Relaxed point defects in BaSrZrTiN4 (P4mm)

Each is one defect in a periodic cell, named by the atoms that it adds and removes. Nearby atoms may have rearranged, and its site needn't be the most stable one. Unless it was free, the lattice is the bulk crystal's, which may come from another functional.

N in place of one Ti atom (Ba8N33Sr8Ti7Zr8, charge -4, atomic moments summing to 0.6 μB), loosely relaxed in r2SCAN:
64
Lattice="-8.0411 -8.0411 0 8.0411 -8.0411 0 0 -8.0411 8.139" pbc="T T T"
Sr -2.019 -10.055 1.01
Sr 6.022 -10.06 1.012
Sr -1.974 -14.077 1.103
Sr 2.009 -10.086 1.108
Sr -6.032 -10.028 1.107
Sr -2.02 -6.036 1.107
N -0.135 -16.207 1.22
N 4.128 -11.977 1.221
N -0.134 -11.949 1.221
N -3.913 -8.138 1.221
N -3.956 -12.005 1.357
N -0.085 -8.12 1.357
N 4.085 -8.11 1.357
N -0.085 -3.954 1.356
Sr 2.034 -6.036 1.472
Sr 2.029 -14.078 1.626
Zr -0.04 -16.13 3.235
Zr -0.04 -12.026 3.236
Zr 4.059 -12.026 3.24
Zr -3.983 -8.089 3.24
Zr -3.971 -12.024 3.353
Zr -0.048 -8.089 3.351
Zr 4.07 -8.091 3.352
Zr -0.049 -3.984 3.35
N 2.005 -16.409 3.537
N 2.006 -11.747 3.537
N -0.299 -14.078 3.571
N 4.284 -14.078 3.616
N -4.021 -14.078 4.081
N -6.033 -12.065 4.073
N 2.008 -8.05 4.074
N -0.005 -6.036 4.075
N -0.036 -18.114 4.243
N -2.026 -16.12 4.244
N -2.026 -12.037 4.243
N 6.039 -12.04 4.231
N -3.989 -10.071 4.23
N -0.036 -10.042 4.242
N 4.052 -10.044 4.23
N -2.002 -8.076 4.23
Ti 2.003 -18.115 4.664
Ti -6.034 -14.077 4.714
Ti -2.011 -14.078 4.677
Ti 6.021 -14.079 4.673
Ti 2.002 -10.041 4.664
Ti -2.016 -18.098 4.827
Ti -2.016 -10.058 4.827
N 1.987 -14.078 6.042
N 2.01 -18.063 6.523
N -6.041 -14.077 6.512
N -1.944 -14.078 6.533
N 5.96 -14.078 6.529
N 2.01 -10.093 6.523
N -2.016 -18.1 6.648
N -2.016 -10.056 6.649
Ba -0.013 -20.112 6.687
Ba -4.022 -16.088 6.687
Ba 0.095 -16.018 6.698
Ba 3.904 -16.01 6.683
Ba -4.022 -12.068 6.686
Ba 0.094 -12.138 6.697
Ba 3.905 -12.146 6.684
Ba -0.012 -8.043 6.686
N 2.001 -14.077 7.351

Ba in place of one N atom (Ba9N31Sr8Ti8Zr8, charge +3), loosely relaxed in r2SCAN:
64
Lattice="-8.0411 -8.0411 0 8.0411 -8.0411 0 0 -8.0411 8.139" pbc="T T T"
Ba 0.169 -6.028 0.042
Sr 1.897 -14.075 1.049
Sr -1.866 -14.072 1.058
Sr -1.981 -10.096 1.063
Sr 2.006 -10.101 1.055
Sr -6.034 -10.001 1.053
Sr 6.06 -10.01 1.061
N 0.01 -16.107 1.304
N -3.825 -12.113 1.348
N 3.888 -12.097 1.313
N 0.012 -12.039 1.304
N 0.03 -8.242 1.26
N -4.151 -8.008 1.313
N 4.217 -7.991 1.348
Sr -2.594 -6.031 1.258
N 0.032 -3.818 1.262
Sr 2.694 -6.031 1.608
Zr 0.007 -16.137 3.305
Zr 3.956 -12.053 3.323
Zr 0.007 -12.009 3.306
Zr -4.085 -8.052 3.323
Zr 0.029 -8.045 3.27
Zr 0.029 -4.019 3.271
Zr -3.881 -12.022 3.365
Zr 4.16 -8.083 3.365
N 0.005 -14.073 4.025
N -5.96 -12.093 4.019
N 6.017 -12.101 3.995
N -2.024 -8.003 3.995
N 2.081 -8.011 4.018
N -3.92 -14.073 4.088
N 3.967 -14.073 4.117
N 4.041 -10.075 4.133
N -4 -10.029 4.134
N 0.037 -6.032 4.068
N 0.021 -18.154 4.169
N 1.976 -16.091 4.208
N 1.976 -12.055 4.208
N 0.021 -9.993 4.169
N -1.941 -16.131 4.258
N -1.94 -12.015 4.259
Ti 1.948 -14.073 4.527
Ti -2.031 -18.204 4.702
Ti 2.053 -18.17 4.707
Ti -5.979 -14.073 4.708
Ti 6.023 -14.073 4.672
Ti 2.053 -9.975 4.707
Ti -2.03 -9.941 4.702
Ti -1.928 -14.073 4.786
N -2.059 -18.257 6.529
N 2.064 -18.188 6.523
Ba -0.062 -16.547 6.507
N -5.984 -14.072 6.512
N 6.027 -14.072 6.484
Ba -0.06 -11.602 6.509
N 2.063 -9.957 6.523
N -2.057 -9.888 6.528
N -1.912 -14.073 6.631
Ba 0.013 -20.19 6.667
Ba -3.985 -16.094 6.699
Ba 4.015 -16.08 6.712
Ba -3.982 -12.052 6.698
Ba 4.013 -12.066 6.712
Ba 0.014 -7.954 6.667

Ba in place of one N atom (Ba9N31Sr8Ti8Zr8, charge +5), loosely relaxed in r2SCAN:
64
Lattice="-8.0411 -8.0411 0 8.0411 -8.0411 0 0 -8.0411 8.139" pbc="T T T"
Sr 1.972 -14.078 1.038
Sr -6.019 -10.063 1.039
Sr 2.022 -10.032 1.041
Sr -1.915 -14.066 1.102
Sr -2.079 -10.129 1.094
Sr 5.959 -9.984 1.095
N 0.122 -7.927 1.235
Sr -2.302 -6.028 1.223
N 0.13 -4.137 1.235
N 0.005 -16.308 1.288
N 3.91 -12.071 1.287
N 0.014 -11.838 1.288
N -4.122 -8.033 1.287
N -3.859 -12.143 1.388
N 4.189 -7.96 1.388
Sr 2.58 -6.033 1.884
Zr 0.011 -16.226 3.282
Zr 3.93 -12.045 3.283
Zr 0.01 -11.92 3.282
Zr -4.112 -8.059 3.284
Zr 0.04 -7.965 3.272
Zr 0.04 -4.098 3.272
Zr -3.873 -12.028 3.407
Zr 4.168 -8.078 3.406
N 0.081 -14.073 3.646
N 5.98 -12.141 3.904
N -2.062 -7.964 3.905
N 3.825 -14.073 3.95
N -5.956 -12.143 4.053
N 4.021 -10.077 4.113
N -4.021 -10.027 4.113
N 2.086 -7.961 4.052
N 0.011 -18.231 4.181
N -1.901 -16.155 4.248
N -3.859 -14.073 4.223
N -1.901 -11.991 4.248
N 0.011 -9.915 4.181
N 0.008 -6.031 4.239
N 1.933 -16.077 4.371
Ti 1.888 -14.073 4.39
N 1.933 -12.069 4.37
Ti -2.065 -18.264 4.668
Ti 2.03 -18.192 4.745
Ti -1.859 -14.073 4.729
Ti 5.998 -14.073 4.657
Ti 2.03 -9.953 4.744
Ti -2.065 -9.882 4.669
Ti -5.971 -14.073 4.818
N -2.158 -18.358 6.498
N 2.055 -18.198 6.55
N -1.635 -14.073 6.549
N 5.92 -14.074 6.46
N 2.055 -9.949 6.549
N -2.157 -9.783 6.498
Ba -0.222 -16.708 6.603
N -5.963 -14.07 6.611
Ba -0.223 -11.439 6.604
Ba -0.01 -20.222 6.706
Ba -3.971 -16.073 6.715
Ba 3.979 -16.078 6.726
Ba -3.965 -12.071 6.715
Ba 3.984 -12.067 6.727
Ba -0.004 -7.922 6.705
Ba 0.674 -14.075 7.811

Ba in place of one N atom (Ba9N31Sr8Ti8Zr8, charge +4, atomic moments summing to 0.6 μB), loosely relaxed in r2SCAN:
64
Lattice="-8.0411 -8.0411 0 8.0411 -8.0411 0 0 -8.0411 8.139" pbc="T T T"
Sr 1.942 -14.071 1.041
Sr -1.9 -14.074 1.077
Sr -2.021 -10.091 1.085
Sr 2.015 -10.071 1.054
Sr -6.026 -10.036 1.054
Sr 6.02 -10.009 1.084
N 0.058 -8.087 1.245
Sr -2.42 -6.033 1.214
N 0.058 -3.976 1.245
N 0.001 -16.163 1.296
N 3.928 -12.102 1.296
N 0.001 -11.983 1.296
N -4.114 -8.003 1.296
N -3.864 -12.125 1.362
N 4.176 -7.98 1.362
Sr 2.629 -6.031 1.796
Zr -0.006 -16.164 3.293
Zr 3.957 -12.068 3.299
Zr -0.005 -11.982 3.293
Zr -4.084 -8.037 3.299
Zr 0.033 -8.002 3.272
Zr 0.033 -4.061 3.272
Zr -3.875 -12.019 3.383
Zr 4.166 -8.086 3.383
N 0.002 -14.073 3.943
N -5.956 -12.109 4.042
N 6.008 -12.124 3.964
N -2.033 -7.98 3.964
N 2.085 -7.995 4.042
N -3.902 -14.073 4.148
N 3.927 -14.073 4.122
N 4.033 -10.088 4.105
N -4.008 -10.016 4.105
N 0.012 -18.184 4.157
N 1.962 -16.083 4.205
N 1.961 -12.063 4.206
N 0.012 -9.961 4.157
N 0.037 -6.032 4.166
N -1.937 -16.151 4.271
N -1.937 -11.995 4.27
Ti 1.934 -14.073 4.468
Ti -2.053 -18.242 4.68
Ti 2.045 -18.173 4.704
Ti 6.017 -14.073 4.686
Ti 2.045 -9.972 4.704
Ti -2.052 -9.903 4.68
Ti -5.97 -14.072 4.774
Ti -1.899 -14.073 4.778
N -2.117 -18.32 6.514
N 2.065 -18.171 6.518
Ba -0.154 -16.651 6.53
N 5.995 -14.072 6.496
Ba -0.154 -11.493 6.53
N 2.065 -9.974 6.518
N -2.116 -9.825 6.513
N -5.972 -14.072 6.571
N -1.79 -14.072 6.62
Ba 0.015 -20.205 6.682
Ba -3.976 -16.083 6.707
Ba 3.992 -16.066 6.717
Ba -3.977 -12.062 6.707
Ba 3.991 -12.079 6.717
Ba 0.014 -7.94 6.682
Ba 0.44 -14.073 7.982

Ba in place of one Zr atom (Ba9N32Sr8Ti8Zr7, charge -2), loosely relaxed in r2SCAN:
64
Lattice="-8.0411 -8.0411 0 8.0411 -8.0411 0 0 -8.0411 8.139" pbc="T T T"
N 0.602 -16.075 0.674
Sr 2.024 -14.112 0.935
Sr -6.022 -10.002 0.937
Sr -2.074 -13.983 0.972
Sr 5.964 -10.14 0.971
Sr 1.923 -10.118 1.12
Sr -2.047 -10.026 1.123
Sr -2.047 -6.059 1.125
Sr 1.923 -5.966 1.127
N -3.943 -12.099 1.291
N 0.021 -12.146 1.345
N 4.101 -12.023 1.293
N -3.921 -8.041 1.344
N 0.066 -8.041 1.282
N 0.021 -3.929 1.343
N 4.398 -8.04 1.368
Ba -0.102 -16.084 3.016
Zr -4.018 -12.053 3.311
Zr 4.023 -12.072 3.312
Zr 0 -8.04 3.29
Zr -0.014 -12.095 3.371
Zr -4.037 -8.041 3.362
Zr 4.073 -8.04 3.374
Zr -0.013 -3.986 3.369
N 4.016 -14.064 4.148
N -4.035 -14.045 4.125
N -6.03 -12.053 4.102
N 2.011 -12.07 4.104
N -4.023 -10.059 4.146
N -0.013 -10.064 4.064
N 4.006 -10.078 4.125
N -2.031 -8.04 4.093
N 2.011 -8.041 4.054
N -0.013 -6.017 4.064
N 5.999 -12.073 4.16
N -2.043 -12.05 4.162
N 2.091 -16.081 4.411
N -0.03 -18.213 4.465
N -2.197 -16.082 4.536
N -0.03 -13.953 4.462
Ti 5.999 -14.066 4.716
Ti -6.023 -14.041 4.677
Ti -2.041 -10.057 4.717
Ti 2.018 -10.081 4.678
Ti 1.981 -18.077 4.846
Ti -2.046 -18.104 4.883
Ti -2.044 -14.06 4.882
Ti 1.98 -14.086 4.851
N 5.998 -14.062 6.537
N -6.009 -14.009 6.483
N -2.043 -10.061 6.537
N 2.031 -10.113 6.484
Ba 0.002 -8.041 6.487
Ba -0.041 -16.081 6.612
Ba -0.026 -20.135 6.705
N -2.09 -18.16 6.711
N 2.031 -18.129 6.685
Ba -4.104 -16.082 6.729
Ba 4.006 -16.083 6.741
N -2.09 -14.003 6.711
N 2.031 -14.033 6.69
Ba 3.988 -12.072 6.671
Ba -4.057 -12.049 6.671
Ba -0.027 -12.029 6.702

Ba in place of one Zr atom (Ba9N32Sr8Ti8Zr7, charge -1, atomic moments summing to 0.8 μB), loosely relaxed in r2SCAN:
64
Lattice="-8.0411 -8.0411 0 8.0411 -8.0411 0 0 -8.0411 8.139" pbc="T T T"
N 0.484 -16.079 0.677
Sr 2.09 -14.024 0.973
Sr -2.118 -13.938 0.971
Sr 5.929 -10.185 0.972
Sr -5.959 -10.098 0.974
Sr 1.917 -10.107 1.116
Sr -2.044 -10.018 1.113
Sr -2.052 -6.064 1.113
Sr 1.924 -5.974 1.118
N 0.042 -12.168 1.345
N -3.984 -12.072 1.296
N 4.057 -12.044 1.296
N -3.959 -8.043 1.348
N 0.048 -8.037 1.278
N 0.043 -3.918 1.345
N 4.426 -8.043 1.379
Ba -0.138 -16.082 2.991
Zr -4.024 -12.053 3.323
Zr 4.017 -12.07 3.323
Zr 0.003 -8.041 3.282
Zr -0.005 -12.092 3.373
Zr -4.034 -8.04 3.37
Zr 4.078 -8.04 3.378
Zr -0.005 -3.989 3.373
N -4.033 -14.048 4.139
N -6.028 -12.058 4.127
N 2.013 -12.064 4.127
N -0.007 -10.056 4.081
N 4.009 -10.074 4.139
N -2.016 -8.041 4.123
N 2.012 -8.041 4.057
N -0.007 -6.026 4.081
N 4.02 -14.063 4.152
N -2.037 -12.05 4.15
N 6.004 -12.072 4.15
N -4.02 -10.059 4.152
N -0.026 -18.2 4.429
N 2.079 -16.082 4.351
N -0.027 -13.964 4.428
N -2.164 -16.082 4.516
Ti -6.023 -14.053 4.699
Ti 6.006 -14.064 4.719
Ti -2.035 -10.059 4.72
Ti 2.018 -10.069 4.699
Ti 1.979 -18.069 4.835
Ti 1.979 -14.095 4.836
Ti -2.037 -18.112 4.874
Ti -2.037 -14.052 4.873
N 6.015 -14.063 6.542
N -6.023 -14.044 6.515
N -2.027 -10.058 6.543
N 2.02 -10.077 6.515
Ba -0.018 -8.042 6.471
Ba -0.045 -16.083 6.607
Ba -0.02 -20.122 6.696
N -2.079 -18.172 6.7
N 2.028 -18.109 6.673
Ba -4.063 -16.08 6.714
Ba 4.009 -16.08 6.742
N 2.026 -14.054 6.675
N -2.077 -13.991 6.699
Ba 3.984 -12.078 6.655
Ba -4.057 -12.046 6.655
Ba -0.02 -12.037 6.695

Sr in place of one N atom (Ba8N31Sr9Ti8Zr8, charge +3), loosely relaxed in r2SCAN:
64
Lattice="-8.0411 -8.0411 0 8.0411 -8.0411 0 0 -8.0411 8.139" pbc="T T T"
Sr 6.034 -8.041 0.066
Sr 2.181 -13.982 1.077
Sr -5.86 -10.141 1.077
Sr 1.982 -10.019 1.091
Sr -1.974 -9.926 1.103
Sr -1.973 -6.156 1.103
Sr 1.981 -6.063 1.091
Sr -2.034 -13.44 1.315
Sr 6.007 -10.683 1.316
N -4.072 -8.041 1.332
N 0.053 -8.042 1.346
N 3.955 -8.041 1.284
N 4.071 -12.245 1.368
N -3.97 -11.879 1.368
N -0.032 -11.877 1.365
N -0.032 -4.206 1.365
Zr -4.051 -8.041 3.337
Zr 4.07 -8.041 3.3
Zr -0.036 -16.082 3.375
Zr 4.036 -12.165 3.389
Zr -4.005 -11.958 3.389
Zr 0.027 -11.959 3.375
Zr 0.065 -8.041 3.35
Zr 0.027 -4.123 3.375
N -0.029 -18.118 4.032
N -3.957 -14.031 4.049
N -0.029 -14.046 4.033
N 4.084 -10.092 4.049
N -1.997 -8.041 4.041
N -6.013 -12.06 4.146
N 2.028 -12.063 4.146
N -1.973 -16.082 4.178
N 1.933 -16.082 4.156
N 6.05 -12.151 4.162
N -1.991 -11.973 4.162
N 2.103 -8.041 4.186
N 3.999 -14.129 4.274
N -4.042 -9.995 4.274
N 0.053 -9.997 4.283
N 0.053 -6.086 4.282
Ti -1.996 -18.143 4.737
Ti 1.937 -18.119 4.731
Ti -5.926 -14.045 4.741
Ti -1.996 -14.022 4.737
Ti 1.937 -14.045 4.732
Ti 2.115 -10.078 4.741
Ti 6.052 -14.159 4.827
Ti -1.989 -9.964 4.827
N -1.992 -18.134 6.549
N 1.904 -18.123 6.55
Ba 3.636 -16.082 6.545
N -1.992 -14.03 6.548
N -5.888 -14.033 6.563
N 1.904 -14.041 6.55
N 2.153 -10.09 6.563
Ba 0.441 -8.041 6.553
Ba 0.013 -20.138 6.731
Ba -3.916 -16.082 6.684
Ba -0.063 -16.082 6.725
N 6.061 -14.177 6.678
Ba 4.045 -12.112 6.713
Ba -3.996 -12.011 6.712
Ba 0.013 -12.026 6.731
N -1.981 -9.946 6.679

Sr in place of one N atom (Ba8N31Sr9Ti8Zr8, charge +5), loosely relaxed in r2SCAN:
64
Lattice="-8.0411 -8.0411 0 8.0411 -8.0411 0 0 -8.0411 8.139" pbc="T T T"
Sr 1.912 -14.079 1.043
Sr -6.02 -10.059 1.031
Sr 2.02 -10.034 1.033
Sr -1.916 -14.067 1.102
Sr -2.01 -10.078 1.085
Sr 6.03 -10.038 1.085
N 0.037 -16.235 1.294
N 3.905 -12.003 1.305
N 0.045 -11.911 1.293
N -4.128 -8.101 1.306
N 0.055 -8.013 1.253
N 0.058 -4.049 1.254
N -3.878 -12.138 1.357
N 4.172 -7.967 1.358
Sr -2.542 -6.027 1.362
Sr 2.554 -6.036 1.683
Zr 0.036 -16.202 3.284
Zr 3.929 -11.989 3.303
Zr 0.035 -11.944 3.283
Zr -4.113 -8.114 3.304
Zr 0.026 -7.985 3.281
Zr 0.024 -4.079 3.281
Zr -3.884 -12.044 3.373
Zr 4.157 -8.061 3.374
N 0.136 -14.073 3.682
N 3.828 -14.072 3.776
N -5.966 -12.146 4.02
N 5.97 -12.113 3.954
N -2.071 -7.991 3.953
N 2.075 -7.958 4.02
N 0.024 -18.206 4.174
N -1.892 -16.125 4.206
N -3.867 -14.073 4.177
N -1.892 -12.021 4.206
N -4.008 -10.068 4.168
N 4.034 -10.036 4.169
N 0.023 -9.941 4.173
N -0.016 -6.032 4.224
N 1.971 -16.078 4.413
Ti 1.948 -14.073 4.382
N 1.972 -12.067 4.411
Ti -2.027 -18.208 4.682
Ti 2.04 -18.21 4.748
Ti -1.883 -14.073 4.719
Ti 6.001 -14.073 4.655
Ti -2.027 -9.938 4.681
Ti 2.041 -9.935 4.748
Ti -5.976 -14.073 4.777
N -2.065 -18.265 6.517
N -1.719 -14.073 6.546
N 5.886 -14.074 6.452
N -2.064 -9.876 6.516
N 2.049 -18.225 6.551
Ba -0.105 -16.586 6.565
N -5.958 -14.07 6.575
Ba -0.109 -11.56 6.564
N 2.049 -9.923 6.55
Ba -0.008 -20.211 6.701
Ba -3.963 -16.059 6.714
Ba 4.032 -16.147 6.738
Ba -3.956 -12.085 6.714
Ba 4.037 -11.999 6.738
Ba -0.002 -7.933 6.701
Sr 0.17 -14.072 8.099

Sr in place of one N atom (Ba8N31Sr9Ti8Zr8, charge +4, atomic moments summing to 0.5 μB), loosely relaxed in r2SCAN:
64
Lattice="-8.0411 -8.0411 0 8.0411 -8.0411 0 0 -8.0411 8.139" pbc="T T T"
Sr 1.901 -14.072 1.035
Sr -1.906 -14.074 1.078
Sr -2.005 -10.081 1.083
Sr 2.016 -10.072 1.052
Sr -6.026 -10.033 1.051
Sr 6.037 -10.02 1.081
N 0.074 -8.055 1.237
N 0.073 -4.009 1.238
N 0.014 -16.152 1.304
N -3.862 -12.126 1.342
N 3.908 -12.083 1.314
N 0.012 -11.993 1.303
N -4.135 -8.021 1.314
N 4.178 -7.978 1.342
Sr -2.525 -6.033 1.273
Sr 2.562 -6.032 1.633
Zr 0.009 -16.155 3.302
Zr 0.009 -11.991 3.301
Zr 3.955 -12.037 3.321
Zr -4.086 -8.068 3.321
Zr 0.029 -7.997 3.268
Zr 0.029 -4.066 3.269
Zr -3.885 -12.036 3.363
Zr 4.156 -8.068 3.362
N 0.041 -14.073 3.975
N -5.964 -12.114 4.019
N 6.007 -12.108 3.982
N -2.034 -7.996 3.983
N 2.077 -7.99 4.02
N 0.018 -18.174 4.14
N -3.908 -14.073 4.129
N 3.924 -14.073 4.058
N 4.039 -10.062 4.136
N -4.002 -10.043 4.136
N 0.018 -9.972 4.14
N -1.93 -16.13 4.247
N 1.974 -16.081 4.248
N 1.974 -12.065 4.248
N -1.93 -12.016 4.247
N 0.018 -6.032 4.165
Ti 1.951 -14.073 4.53
Ti -2.026 -18.206 4.692
Ti 2.043 -18.182 4.711
Ti -5.974 -14.073 4.746
Ti 6.011 -14.073 4.684
Ti 2.043 -9.963 4.712
Ti -2.025 -9.939 4.692
Ti -1.91 -14.073 4.778
N -2.057 -18.268 6.527
N 2.053 -18.19 6.524
Ba -0.085 -16.555 6.528
N -5.961 -14.073 6.549
N 5.969 -14.072 6.493
Ba -0.084 -11.587 6.528
N 2.053 -9.954 6.524
N -2.058 -9.878 6.526
N -1.817 -14.071 6.622
Ba 0.013 -20.203 6.672
Ba -3.973 -16.082 6.7
Ba 4.01 -16.096 6.705
Ba -3.975 -12.063 6.699
Ba 4.007 -12.05 6.704
Ba 0.01 -7.944 6.673
Sr 0.153 -14.074 8.104

Sr in place of one Zr atom (Ba8N32Sr9Ti8Zr7, charge -2), relaxed in r2SCAN:
64
Lattice="-8.0411 -8.0411 0 8.0411 -8.0411 0 0 -8.0411 8.139" pbc="T T T"
N 0.083 -16.07 0.858
Sr 1.933 -14.153 0.978
Sr -1.964 -14.12 0.984
Sr -6.111 -9.971 0.981
Sr 6.076 -10.009 0.982
Sr -2.039 -10.07 1.104
Sr 2.009 -10.072 1.108
Sr -2.044 -6.012 1.109
Sr 2.017 -6.012 1.107
N -3.995 -12.072 1.296
N 0.017 -12.144 1.329
N 4.053 -12.04 1.297
N -4.062 -8.043 1.326
N 0.027 -8.038 1.279
N 4.155 -8.04 1.336
N 0.014 -3.935 1.331
Sr -0.011 -16.082 3.223
Zr -4.015 -12.063 3.309
Zr 4.027 -12.06 3.31
Zr 0.004 -8.04 3.285
Zr 0.003 -12.087 3.354
Zr -4.041 -8.04 3.351
Zr 4.053 -8.04 3.36
Zr 0.002 -3.994 3.356
N -4.029 -14.058 4.141
N 4.03 -14.059 4.133
N -6.019 -12.067 4.127
N -2.025 -12.055 4.135
N 2.022 -12.055 4.128
N 6.016 -12.068 4.139
N -4.013 -10.064 4.135
N -0.001 -10.058 4.081
N 4.012 -10.064 4.141
N -2.018 -8.042 4.08
N 2.015 -8.041 4.077
N -0.003 -6.024 4.081
N -0.003 -18.203 4.403
N -2.126 -16.081 4.412
N 2.118 -16.083 4.39
N -0.002 -13.961 4.402
Ti -6.019 -14.053 4.705
Ti 6.01 -14.057 4.709
Ti -2.031 -10.066 4.708
Ti 2.022 -10.069 4.707
Ti -2.014 -18.093 4.836
Ti 2.002 -18.088 4.831
Ti -2.014 -14.071 4.838
Ti 2.001 -14.076 4.829
N -6.02 -14.052 6.523
N 6.012 -14.06 6.529
N -2.029 -10.063 6.528
N 2.022 -10.069 6.524
Ba -0.006 -8.042 6.503
Ba -0.012 -16.083 6.63
Ba -0.011 -20.114 6.698
N -2.053 -18.134 6.668
N 2.047 -18.13 6.666
Ba -4.045 -16.081 6.7
Ba 4.018 -16.082 6.699
N -2.052 -14.028 6.671
N 2.046 -14.034 6.664
Ba -4.03 -12.062 6.697
Ba 4.011 -12.063 6.697
Ba -0.011 -12.047 6.699

Sr in place of one Zr atom (Ba8N32Sr9Ti8Zr7, charge -1, atomic moments summing to 0.7 μB), loosely relaxed in r2SCAN:
64
Lattice="-8.0411 -8.0411 0 8.0411 -8.0411 0 0 -8.0411 8.139" pbc="T T T"
N 0.099 -16.072 0.858
Sr -2.08 -14.009 1.002
Sr 2.058 -14.024 1.005
Sr -5.989 -10.097 1.004
Sr 5.965 -10.116 1.005
Sr 1.979 -10.059 1.097
Sr -2.021 -10.044 1.101
Sr -2.027 -6.039 1.097
Sr 1.986 -6.025 1.1
N -4.002 -12.058 1.295
N 0.023 -12.149 1.33
N 4.041 -12.058 1.295
N -4.06 -8.043 1.33
N 0.03 -8.038 1.287
N 4.185 -8.042 1.34
N 0.022 -3.931 1.331
Sr -0.025 -16.083 3.165
Zr -4.016 -12.059 3.321
Zr 4.025 -12.064 3.32
Zr 0.004 -8.041 3.292
Zr 0.003 -12.083 3.357
Zr -4.035 -8.041 3.356
Zr 4.054 -8.04 3.364
Zr 0.003 -3.997 3.358
N -4.031 -14.057 4.141
N 4.03 -14.061 4.142
N -6.021 -12.069 4.132
N -2.024 -12.05 4.138
N 2.021 -12.055 4.132
N 6.016 -12.071 4.139
N -4.01 -10.062 4.143
N 0 -10.051 4.108
N 4.011 -10.066 4.141
N -2.01 -8.041 4.114
N 2.01 -8.04 4.095
N 0 -6.03 4.107
N 2.098 -16.082 4.339
N -0.007 -18.186 4.364
N -2.11 -16.082 4.386
N -0.005 -13.978 4.361
Ti -6.024 -14.059 4.722
Ti 6.016 -14.063 4.725
Ti -2.025 -10.06 4.728
Ti 2.018 -10.063 4.72
Ti -2.014 -18.094 4.827
Ti 1.995 -18.08 4.812
Ti -2.013 -14.07 4.823
Ti 1.995 -14.084 4.814
N -6.029 -14.066 6.546
N 2.014 -10.055 6.545
Ba -0.008 -8.042 6.535
N 2.038 -18.116 6.647
Ba -0.019 -16.082 6.619
N 6.024 -14.065 6.551
N 2.036 -14.047 6.65
N -2.019 -10.057 6.554
Ba -0.007 -20.102 6.691
N -2.05 -18.137 6.659
Ba -4.026 -16.08 6.692
Ba 4.008 -16.08 6.697
N -2.048 -14.025 6.655
Ba -4.038 -12.059 6.662
Ba -0.006 -12.06 6.692
Ba 4.004 -12.066 6.662

Sr in place of one Ti atom (Ba8N32Sr9Ti7Zr8, charge -2), relaxed in r2SCAN:
64
Lattice="-8.0411 -8.0411 0 8.0411 -8.0411 0 0 -8.0411 8.139" pbc="T T T"
Sr -1.977 -14.067 1.11
Sr -2.013 -10.055 1.052
Sr 2.01 -10.075 1.114
Sr 6.029 -10.055 1.05
Sr -6.032 -10.015 1.111
Sr -2.038 -6.025 1.115
N -0.063 -16.142 1.238
Sr 2.014 -14.073 1.18
N -0.054 -12.001 1.237
N 4.086 -11.998 1.239
N -3.946 -8.104 1.238
Sr 2.009 -6.033 1.344
N -3.934 -11.979 1.364
N -0.078 -8.124 1.363
N 4.113 -8.123 1.364
N -0.071 -3.937 1.364
Zr -0.05 -16.135 3.254
Zr -0.049 -12.008 3.254
Zr 4.082 -12.004 3.254
Zr -3.959 -8.098 3.254
Zr -3.983 -12.031 3.36
Zr -0.023 -8.071 3.358
Zr 4.056 -8.071 3.36
Zr -0.023 -3.99 3.359
N 2.011 -16.29 3.772
N -0.206 -14.072 3.788
N 4.232 -14.072 3.773
N 2.011 -11.855 3.776
N -4.018 -14.071 4.124
N -6.027 -12.059 4.119
N 2.013 -8.042 4.119
N 0.003 -6.03 4.125
N -0.023 -18.104 4.213
N -2.022 -16.108 4.213
N -2.021 -12.035 4.212
N 6.046 -12.034 4.205
N -3.992 -10.062 4.214
N -0.023 -10.039 4.211
N 4.049 -10.039 4.214
N -1.995 -8.066 4.206
Ti 2.008 -18.095 4.717
Ti -6.03 -14.071 4.741
Ti -2.016 -14.071 4.72
Ti 6.033 -14.071 4.713
Ti 2.008 -10.047 4.716
Ti -2.011 -18.091 4.817
Sr 2.016 -14.073 4.817
Ti -2.011 -10.051 4.816
N -2.007 -18.091 6.642
N 2.007 -18.047 6.559
N -6.03 -14.069 6.569
N -1.972 -14.072 6.562
N 5.978 -14.071 6.554
N 2.007 -10.096 6.558
N -2.007 -10.049 6.641
Ba -0.014 -20.098 6.676
Ba -4.02 -16.092 6.676
Ba -4.015 -12.05 6.676
Ba -0.01 -8.045 6.677
Ba 3.985 -16.052 6.806
Ba 0.028 -16.049 6.803
Ba 0.023 -12.092 6.805
Ba 3.99 -12.09 6.806
N 2.009 -14.069 7.18
